Relaxed crystal structures

BaBeSi (P63/mmc), relaxed in PBE:
{"group": "P6_3/mmc", "cell": {"a": 4.104, "c": 9.934}, "sites": [["Ba", "2a", 0, 0, 0], ["Be", "2c", "1/3", "2/3", 0.25], ["Si", "2d", "1/3", "2/3", 0.75]]}

Ba2Pt (P63/mmc), relaxed in PBE:
{"group": "P6_3/mmc", "cell": {"a": 5.43, "c": 8.157}, "sites": [["Ba", "2a", 0, 0, 0], ["Ba", "2c", "1/3", "2/3", 0.25], ["Pt", "2d", "1/3", "2/3", 0.75]]}

LiBaIr (P63/mmc), relaxed in PBE:
{"group": "P6_3/mmc", "cell": {"a": 4.406, "c": 8.494}, "sites": [["Ba", "2a", 0, 0, 0], ["Li", "2c", "1/3", "2/3", 0.25], ["Ir", "2d", "1/3", "2/3", 0.75]]}

BaNiAs (P63/mmc), relaxed in PBE:
{"group": "P6_3/mmc", "cell": {"a": 4.167, "c": 9.68}, "sites": [["Ba", "2a", 0, 0, 0], ["Ni", "2c", "1/3", "2/3", 0.25], ["As", "2d", "1/3", "2/3", 0.75]]}
